Relaxed structures: Fd-3m ZrMo2(111) on P63/mmc Ru(10-11)

2 cells of ZrMo2(111) on 4 of Ru(10-11), with [10-1] along [1-210]; the film is strained by +4.7% and +0.6% in the plane and −2.6% along its normal. The learned potential PET-MAD placed the film on the substrate, for up to three pairs of terminations. DFT then relaxed up to 6 Å on each side of the interface, with the rest of the substrate held and the rest of the film rigid, and the same atoms of each slab alone.

The interface (24 Mo, 48 Ru and 12 Zr atoms), relaxed in r2SCAN+rVV10:
84
Lattice="-5.3983 0 0 0 -9.7305 0 0 0 38.4" pbc="T T F"
Ru -2.7 -5.038 7.625
Ru -0.001 -5.038 7.625
Ru -4.05 -0.173 7.625
Ru -1.351 -0.173 7.625
Ru -4.049 -7.259 7.91
Ru -1.35 -7.259 7.91
Ru -2.699 -2.393 7.91
Ru 0 -2.393 7.91
Ru -2.701 -8.813 9.581
Ru -0.002 -8.813 9.581
Ru -4.051 -3.947 9.581
Ru -1.352 -3.947 9.581
Ru -2.7 -6.187 9.886
Ru 0 -6.187 9.886
Ru -4.049 -1.321 9.886
Ru -1.35 -1.321 9.886
Ru -4.049 -7.674 11.635
Ru -1.35 -7.674 11.635
Ru -2.7 -2.808 11.635
Ru -0.001 -2.808 11.635
Ru -4.049 -5.054 11.972
Ru -1.35 -5.054 11.972
Ru -2.7 -0.189 11.972
Ru 0 -0.189 11.972
Ru -5.393 -6.538 13.679
Ru -2.695 -6.54 13.664
Ru -4.054 -1.673 13.679
Ru -1.354 -1.675 13.663
Ru -4.038 -8.781 14.006
Ru -1.339 -8.779 14.015
Ru -2.709 -3.914 14.015
Ru -0.011 -3.916 14.006
Ru -4.051 -5.399 15.727
Ru -1.374 -5.397 15.691
Ru -5.395 -0.533 15.727
Ru -2.674 -0.532 15.691
Ru -2.699 -7.667 16.063
Ru -5.39 -7.642 16.088
Ru -4.056 -2.776 16.088
Ru -1.348 -2.801 16.063
Ru -4.03 -9.146 17.746
Ru -0.017 -4.281 17.746
Ru -1.352 -9.17 17.873
Ru -2.695 -4.304 17.873
Ru -1.313 -6.563 17.974
Ru -2.734 -1.699 17.974
Ru -4.011 -6.49 18.193
Ru -0.035 -1.625 18.193
Mo -5.048 -8.03 19.892
Mo -4.39 -3.163 19.891
Mo -2.362 -7.904 19.961
Mo -1.679 -3.04 19.96
Mo -0.677 -5.46 20.09
Mo -3.361 -0.595 20.09
Zr -3.362 -5.536 21.459
Zr -0.674 -0.671 21.46
Mo -0.745 -7.143 22.085
Mo -3.291 -2.278 22.084
Zr -3.42 -8.748 22.59
Zr -0.615 -3.883 22.59
Mo -0.686 -8.747 24.156
Mo -4.716 -6.306 24.18
Mo -2.032 -6.305 24.172
Mo -3.348 -3.881 24.156
Mo -4.715 -1.441 24.18
Mo -2.001 -1.44 24.172
Zr -3.366 -8.727 25.786
Zr -0.667 -3.862 25.786
Mo -3.365 -5.476 26.305
Mo -0.666 -0.611 26.305
Zr -0.666 -7.091 26.825
Zr -3.365 -2.226 26.825
Mo -4.715 -9.518 28.41
Mo -2.01 -9.518 28.411
Mo -3.364 -7.076 28.423
Mo -4.709 -4.652 28.411
Mo -2.016 -4.653 28.41
Mo -0.665 -2.21 28.423
Zr -0.663 -7.072 29.953
Zr -3.362 -2.207 29.953
Mo -3.371 -8.657 30.369
Mo -0.672 -3.791 30.369
Zr -3.366 -5.442 30.832
Zr -0.667 -0.577 30.832

The strained slab of Fd-3m ZrMo2(111) alone (24 Mo and 12 Zr atoms), relaxed in r2SCAN+rVV10:
36
Lattice="-5.3983 0 0 0 -9.7305 0 0 0 24" pbc="T T F"
Mo -4.514 -8.107 6.47
Mo -4.922 -3.253 6.464
Mo -1.974 -7.931 6.639
Mo -0.519 -5.507 6.599
Mo -3.522 -0.571 6.619
Mo -1.998 -3.098 6.668
Zr -3.309 -5.531 7.994
Zr -0.708 -0.655 7.991
Mo -3.395 -2.274 8.541
Mo -0.623 -7.139 8.569
Zr -3.356 -8.75 9.128
Zr -0.66 -3.892 9.128
Mo -0.654 -8.748 10.716
Mo -4.701 -6.316 10.7
Mo -2.016 -6.303 10.72
Mo -3.362 -3.877 10.713
Mo -4.711 -1.453 10.69
Mo -2.001 -1.441 10.715
Zr -3.357 -8.738 12.339
Zr -0.658 -3.873 12.339
Mo -3.357 -5.486 12.858
Mo -0.657 -0.621 12.858
Zr -0.657 -7.101 13.377
Zr -3.356 -2.236 13.377
Mo -4.706 -9.528 14.963
Mo -2.002 -9.528 14.964
Mo -3.355 -7.086 14.976
Mo -4.701 -4.663 14.964
Mo -2.007 -4.663 14.963
Mo -0.656 -2.221 14.976
Zr -0.654 -7.082 16.506
Zr -3.353 -2.217 16.506
Mo -3.362 -8.667 16.922
Mo -0.663 -3.802 16.922
Zr -3.357 -5.453 17.385
Zr -0.658 -0.588 17.385

The interface (24 Mo, 48 Ru and 12 Zr atoms), relaxed in r2SCAN+rVV10:
84
Lattice="-5.3983 0 0 0 -9.7305 0 0 0 38.4" pbc="T T F"
Ru -2.7 -5.038 7.692
Ru -0.001 -5.038 7.692
Ru -4.05 -0.173 7.692
Ru -1.351 -0.173 7.692
Ru -4.049 -7.259 7.977
Ru -1.35 -7.259 7.977
Ru -2.699 -2.393 7.977
Ru 0 -2.393 7.977
Ru -2.701 -8.813 9.649
Ru -0.002 -8.813 9.649
Ru -4.051 -3.947 9.649
Ru -1.352 -3.947 9.649
Ru -2.7 -6.187 9.953
Ru 0 -6.187 9.953
Ru -4.049 -1.321 9.953
Ru -1.35 -1.321 9.953
Ru -4.049 -7.674 11.702
Ru -1.35 -7.674 11.702
Ru -2.7 -2.808 11.702
Ru -0.001 -2.808 11.702
Ru -4.049 -5.054 12.039
Ru -1.35 -5.054 12.039
Ru -2.7 -0.189 12.039
Ru 0 -0.189 12.039
Ru -2.706 -6.547 13.738
Ru -0.002 -6.537 13.739
Ru -4.046 -1.672 13.739
Ru -1.343 -1.681 13.737
Ru -4.062 -8.779 14.082
Ru -1.353 -8.777 14.082
Ru -5.384 -3.913 14.082
Ru -2.695 -3.911 14.08
Ru -4.015 -5.433 15.776
Ru -1.372 -5.394 15.779
Ru -0.03 -0.567 15.777
Ru -2.678 -0.527 15.78
Ru -2.702 -7.656 16.15
Ru -0.045 -7.638 16.137
Ru -4 -2.774 16.136
Ru -1.347 -2.789 16.148
Ru -4.095 -9.19 17.7
Ru -5.353 -4.327 17.691
Ru -1.279 -9.184 17.901
Ru -2.767 -4.319 17.907
Ru -4.121 -6.579 18.206
Ru -1.47 -6.526 18.192
Ru -5.322 -1.718 18.202
Ru -2.576 -1.66 18.189
Zr -3.16 -8.941 19.943
Zr -0.85 -4.081 19.944
Mo -0.466 -7.452 20.166
Mo -3.544 -2.587 20.173
Zr -3.355 -5.791 20.707
Zr -0.652 -0.925 20.702
Mo -4.658 -8.286 22.386
Mo -1.947 -8.246 22.402
Mo -0.643 -5.856 22.38
Mo -4.744 -3.421 22.388
Mo -2.055 -3.381 22.403
Mo -3.36 -0.988 22.379
Zr -3.344 -5.863 23.977
Zr -0.656 -0.998 23.975
Mo -3.342 -9.116 24.516
Mo -0.656 -4.25 24.516
Zr -0.65 -7.497 25.032
Zr -3.349 -2.632 25.032
Mo -3.35 -7.506 26.643
Mo -4.698 -5.073 26.641
Mo -1.998 -5.073 26.64
Mo -0.65 -2.641 26.643
Mo -4.697 -0.208 26.64
Mo -1.999 -0.208 26.641
Zr -0.65 -7.508 28.207
Zr -3.35 -2.643 28.207
Mo -3.35 -5.899 28.763
Mo -0.651 -1.034 28.763
Zr -3.35 -9.145 29.332
Zr -0.651 -4.28 29.332
Mo -0.661 -9.106 30.728
Mo -4.757 -6.766 30.74
Mo -1.934 -6.758 30.738
Mo -3.36 -4.241 30.728
Mo -4.633 -1.892 30.738
Mo -2.058 -1.901 30.74

The strained slab of Fd-3m ZrMo2(111) alone (24 Mo and 12 Zr atoms), relaxed in r2SCAN+rVV10:
36
Lattice="-5.3983 0 0 0 -9.7305 0 0 0 24" pbc="T T F"
Zr -3.345 -9.073 6.595
Zr -0.645 -4.207 6.595
Mo -0.646 -7.496 7.098
Mo -3.345 -2.631 7.098
Zr -3.345 -5.866 7.51
Zr -0.645 -1.001 7.509
Mo -4.688 -8.315 9.041
Mo -2.001 -8.315 9.041
Mo -0.645 -5.863 9.012
Mo -4.7 -3.449 9.041
Mo -1.989 -3.449 9.041
Mo -3.344 -0.998 9.012
Zr -3.345 -5.88 10.635
Zr -0.645 -1.015 10.635
Mo -3.344 -9.131 11.134
Mo -0.645 -4.265 11.134
Zr -0.646 -7.51 11.671
Zr -3.345 -2.645 11.671
Mo -3.345 -7.519 13.283
Mo -4.694 -5.087 13.28
Mo -1.994 -5.086 13.279
Mo -0.646 -2.654 13.283
Mo -4.693 -0.221 13.279
Mo -1.994 -0.221 13.28
Zr -0.646 -7.521 14.846
Zr -3.345 -2.656 14.846
Mo -3.345 -5.912 15.402
Mo -0.646 -1.047 15.402
Zr -3.345 -9.158 15.971
Zr -0.646 -4.293 15.971
Mo -0.657 -9.119 17.367
Mo -4.753 -6.779 17.379
Mo -1.93 -6.771 17.377
Mo -3.356 -4.254 17.367
Mo -4.629 -1.905 17.377
Mo -2.054 -1.914 17.379

The interface (24 Mo, 48 Ru and 12 Zr atoms), relaxed in r2SCAN+rVV10:
84
Lattice="-5.3983 0 0 0 -9.7305 0 0 0 38.4" pbc="T T F"
Ru -2.7 -5.038 7.578
Ru -0.001 -5.038 7.578
Ru -4.05 -0.173 7.578
Ru -1.351 -0.173 7.578
Ru -4.049 -7.259 7.862
Ru -1.35 -7.259 7.862
Ru -2.699 -2.393 7.862
Ru 0 -2.393 7.862
Ru -2.701 -8.813 9.534
Ru -0.002 -8.813 9.534
Ru -4.051 -3.947 9.534
Ru -1.352 -3.947 9.534
Ru -2.7 -6.187 9.838
Ru 0 -6.187 9.838
Ru -4.049 -1.321 9.838
Ru -1.35 -1.321 9.838
Ru -4.049 -7.674 11.587
Ru -1.35 -7.674 11.587
Ru -2.7 -2.808 11.587
Ru -0.001 -2.808 11.587
Ru -4.049 -5.054 11.924
Ru -1.35 -5.054 11.924
Ru -2.7 -0.189 11.924
Ru 0 -0.189 11.924
Ru -2.703 -6.544 13.616
Ru -0.002 -6.546 13.631
Ru -4.047 -1.679 13.616
Ru -1.35 -1.681 13.631
Ru -4.053 -8.78 13.966
Ru -1.339 -8.778 13.956
Ru -2.697 -3.915 13.966
Ru -0.012 -3.913 13.956
Ru -4.072 -5.406 15.629
Ru -2.679 -0.541 15.629
Ru -1.361 -5.392 15.687
Ru -5.389 -0.527 15.686
Ru -2.697 -7.645 16.011
Ru -4.053 -2.78 16.011
Ru -0.034 -7.647 16.067
Ru -1.318 -2.781 16.067
Ru -3.956 -9.189 17.662
Ru -1.379 -9.2 17.742
Ru -5.371 -4.335 17.742
Ru -2.794 -4.324 17.662
Ru -4.037 -6.542 17.997
Ru -2.714 -1.676 17.997
Ru -1.419 -6.507 18.119
Ru -5.331 -1.642 18.119
Zr -5.192 -8.196 19.622
Zr -1.561 -3.332 19.621
Mo -2.442 -8.032 20.259
Mo -4.313 -3.166 20.264
Mo -3.341 -5.592 20.355
Mo -3.412 -0.727 20.355
Mo -0.505 -5.66 20.468
Mo -0.851 -0.795 20.465
Zr -4.715 -7.975 22.295
Zr -2.037 -3.111 22.295
Mo -2.017 -6.399 22.568
Mo -4.737 -1.534 22.568
Zr -2.039 -9.623 23.11
Zr -4.715 -4.757 23.11
Mo -4.727 -9.634 24.745
Mo -3.376 -7.201 24.744
Mo -0.678 -7.202 24.742
Mo -2.028 -4.769 24.745
Mo -3.377 -2.337 24.742
Mo -0.677 -2.336 24.744
Zr -2.026 -9.636 26.334
Zr -4.725 -4.771 26.334
Mo -4.725 -8.033 26.885
Mo -2.026 -3.168 26.885
Zr -2.027 -6.407 27.403
Zr -4.726 -1.541 27.403
Mo -3.382 -8.841 29.009
Mo -0.665 -8.843 29.014
Mo -4.723 -6.427 28.997
Mo -3.364 -3.978 29.014
Mo -0.683 -3.976 29.009
Mo -2.024 -1.562 28.997
Zr -2.022 -6.405 30.437
Zr -4.721 -1.54 30.437
Mo -2.031 -9.707 30.851
Mo -4.731 -4.842 30.851

The strained slab of Fd-3m ZrMo2(111) alone (24 Mo and 12 Zr atoms), relaxed in r2SCAN+rVV10:
36
Lattice="-5.3983 0 0 0 -9.7305 0 0 0 25.6" pbc="T T F"
Zr -4.766 -7.969 6.947
Zr -1.984 -3.103 6.946
Mo -2.028 -8.065 8.318
Mo -3.41 -5.576 8.299
Mo -0.62 -5.54 8.303
Mo -4.736 -3.204 8.316
Mo -3.352 -0.713 8.302
Mo -0.745 -0.676 8.305
Zr -4.728 -8.041 9.915
Zr -2.04 -3.176 9.914
Mo -2.032 -6.419 10.385
Mo -4.734 -1.554 10.385
Zr -2.031 -9.678 10.936
Zr -4.737 -4.813 10.936
Mo -4.733 -9.677 12.536
Mo -3.383 -7.243 12.535
Mo -0.684 -7.245 12.533
Mo -2.034 -4.812 12.536
Mo -3.383 -2.379 12.533
Mo -0.684 -2.378 12.535
Zr -2.033 -9.679 14.125
Zr -4.732 -4.814 14.125
Mo -4.731 -8.076 14.676
Mo -2.032 -3.21 14.676
Zr -2.033 -6.449 15.194
Zr -4.732 -1.584 15.194
Mo -3.388 -8.884 16.8
Mo -0.671 -8.886 16.805
Mo -4.73 -6.469 16.788
Mo -3.371 -4.02 16.805
Mo -0.689 -4.019 16.8
Mo -2.03 -1.604 16.788
Zr -2.028 -6.447 18.228
Zr -4.727 -1.582 18.228
Mo -4.737 -4.885 18.642
Mo -2.038 -0.019 18.642
